Relaxed crystal structures

Ca2SiO4 (Pnma), relaxed in r2SCAN:
{"group": "Pnma", "cell": {"a": 6.815, "b": 5.658, "c": 9.242}, "sites": [["Ca", "4c", 0.685, 0.25, 0.4198], ["Ca", "4c", 1.0105, 0.25, 0.7158], ["Si", "4c", 0.2181, 0.25, 0.4047], ["O", "4c", 0.998, 0.25, 0.4675], ["O", "4c", 0.3773, 0.25, 0.5375], ["O", "8d", 0.2546, 0.02, 0.3001]]}

SrCaSiO4 (Pnma), relaxed in r2SCAN:
{"group": "Pnma", "cell": {"a": 7.057, "b": 5.601, "c": 10.323}, "sites": [["Ca", "4c", 0.6512, 0.25, 0.4191], ["Sr", "4c", 1.0768, 0.25, 0.6667], ["Si", "4c", 0.1712, 0.25, 0.366], ["O", "4c", 0.9647, 0.25, 0.4376], ["O", "4c", 0.3356, 0.25, 0.4796], ["O", "8d", 0.1865, 0.0201, 0.269]]}

SrCaSiO4 (Pnma), relaxed in r2SCAN:
{"group": "Pnma", "cell": {"a": 6.938, "b": 5.589, "c": 9.39}, "sites": [["Sr", "4c", 0.66, 0.25, 0.4192], ["Ca", "4c", 1.0045, 0.25, 0.702], ["Si", "4c", 0.2184, 0.25, 0.4166], ["O", "4c", 0.9913, 0.25, 0.4483], ["O", "4c", 0.3385, 0.25, 0.5674], ["O", "8d", 0.282, 0.013, 0.3261]]}

CaAlF5 (Pnma), relaxed in r2SCAN:
{"group": "Pnma", "cell": {"a": 7.33, "b": 7.904, "c": 6.318}, "sites": [["Ca", "4c", 0.3736, 0.25, 0.7058], ["Al", "4c", 0.1241, 0.25, 0.248], ["F", "4c", 0.3736, 0.25, 0.3095], ["F", "4c", 0.0906, 0.25, 0.5311], ["F", "4c", 0.1563, 0.25, 0.9637], ["F", "8d", 0.1243, 0.0275, 0.2431]]}

SrAlF5 (Cmcm), relaxed in r2SCAN:
{"group": "Cmcm", "cell": {"a": 7.308, "b": 7.074, "c": 7.089}, "sites": [["Sr", "4c", 0, 0.4613, 0.25], ["Al", "4a", 0, 0, 0], ["F", "4c", 0, 0.0712, 0.25], ["F", "8e", 0.2453, 0, 0], ["F", "8f", 0, 0.246, 0.5532]]}

SrAlF5 (Pnma), relaxed in r2SCAN:
{"group": "Pnma", "cell": {"a": 7.524, "b": 8.219, "c": 6.595}, "sites": [["Sr", "4c", 0.3693, 0.25, 0.7038], ["Al", "4c", 0.1198, 0.25, 0.249], ["F", "4c", 0.3697, 0.25, 0.3033], ["F", "4c", 0.0863, 0.25, 0.5199], ["F", "4c", 0.1531, 0.25, 0.977], ["F", "8d", 0.1201, 0.0366, 0.2458]]}
